Relaxed structures from a DFT study of these cases:
- solid Sn(C4H10Se)2Cl4 (C4H10Se has SMILES CC[Se]CC); molecular crystal, 2 formula units per primitive cell
- gaseous Sn(C4H10Se)2Cl4 (C4H10Se has SMILES CC[Se]CC); 2 formula units per primitive cell

They can include metastable forms, forms that only their symmetry keeps from distorting, and reference structures, such as a clean host or a free molecule. Many lattices were held, and may come from another functional.

The crystal (Sn(C4H10Se)2Cl4), relaxed in rev-vdW-DF2 with the lattice free:
{"group": "P2_1/c", "cell": {"a": 7.062, "b": 11.525, "c": 10.294, "beta": 97.31}, "sites": [["C", "4e", 0.0637, 0.6958, 0.2749], ["C", "4e", 0.0751, 0.1553, 0.3404], ["C", "4e", 0.2715, 0.0559, 0.0214], ["C", "4e", 0.3578, 0.0921, 0.1581], ["Cl", "4e", 0.2798, 0.0751, 0.6502], ["Cl", "4e", 0.396, 0.7004, 0.0376], ["H", "4e", 0.0023, 0.1253, 0.4224], ["H", "4e", 0.0088, 0.2285, 0.1439], ["H", "4e", 0.1215, 0.0835, 0.9989], ["H", "4e", 0.1495, 0.7325, 0.7425], ["H", "4e", 0.1637, 0.6265, 0.3109], ["H", "4e", 0.1847, 0.2198, 0.3752], ["H", "4e", 0.2776, 0.5389, 0.5087], ["H", "4e", 0.351, 0.186, 0.1757], ["H", "4e", 0.3529, 0.0968, 0.949], ["H", "4e", 0.4941, 0.5627, 0.3177], ["Se", "4e", 0.217, 0.0165, 0.2914], ["Sn", "2d", 0.5, 0, 0.5]]}

A free molecule (8 C, 4 Cl, 20 H, 2 Se and 1 Sn atoms), relaxed in rev-vdW-DF2:
35
pbc="F F F"
H 3.876 -1.736 -3.939
H 3.454 -3.193 -3.007
H 2.298 -2.509 -4.182
H -1.15 -3.918 -4.038
H 0.554 -4.242 -3.636
H -0.718 -4.516 -2.421
H -3.876 1.736 3.939
H -3.454 3.193 3.007
H -2.298 2.509 4.182
H 1.15 3.918 4.038
H -0.554 4.242 3.636
H 0.718 4.516 2.421
H 3.239 -1.087 -1.577
H 2.055 -0.422 -2.731
H 0.05 -1.719 -3.555
H -1.217 -2.035 -2.341
H -3.239 1.087 1.577
H -2.055 0.422 2.731
H -0.05 1.719 3.555
H 1.217 2.035 2.341
Cl -2.211 -1.059 -0.098
Cl -0.412 1.085 -2.148
Cl 0.412 -1.085 2.148
Cl 2.211 1.059 0.098
Se 1.049 -2.229 -1.3
Se -1.049 2.229 1.3
C 3.053 -2.257 -3.423
C -0.395 -3.855 -3.238
C -3.053 2.257 3.423
C 0.395 3.855 3.238
C 2.495 -1.351 -2.34
C -0.28 -2.413 -2.771
C -2.495 1.351 2.34
C 0.28 2.413 2.771
Sn 0 0 0

A free molecule (8 C, 4 Cl, 20 H, 2 Se and 1 Sn atoms), relaxed in rev-vdW-DF2:
35
pbc="F F F"
H 3.009 -2.236 -3.697
H 4.395 -1.288 -3.126
H 3.92 -2.77 -2.262
H -1.63 -2.952 -3.908
H -0.535 -4.038 -3.014
H -1.723 -3.027 -2.137
H -3.782 -0.22 3.893
H -3.26 -0.523 2.22
H -4.221 0.931 2.606
H 1.468 4.44 2.077
H -0.035 4.623 1.139
H 1.134 3.341 0.719
H 3.146 -0.723 -0.977
H 2.242 -0.146 -2.397
H 0.708 -1.956 -3.736
H -0.498 -0.93 -2.889
H -1.335 0.358 3.597
H -2.293 1.829 4
H -0.493 3.471 3.359
H 0.686 2.183 2.919
Cl -2.344 -0.645 -0.619
Cl 0.194 1.558 -1.486
Cl -0.456 -1.753 2.057
Cl 2.043 0.463 1.262
Se 1.066 -2.057 -1.259
Se -1.482 1.953 1.642
C 3.533 -1.889 -2.794
C -1.03 -3.056 -2.989
C -3.427 0.262 2.969
C 0.673 3.888 1.552
C 2.646 -1.039 -1.902
C -0.025 -1.921 -2.918
C -2.146 1.022 3.267
C -0.004 2.942 2.528
Sn -0.144 -0.091 0.305
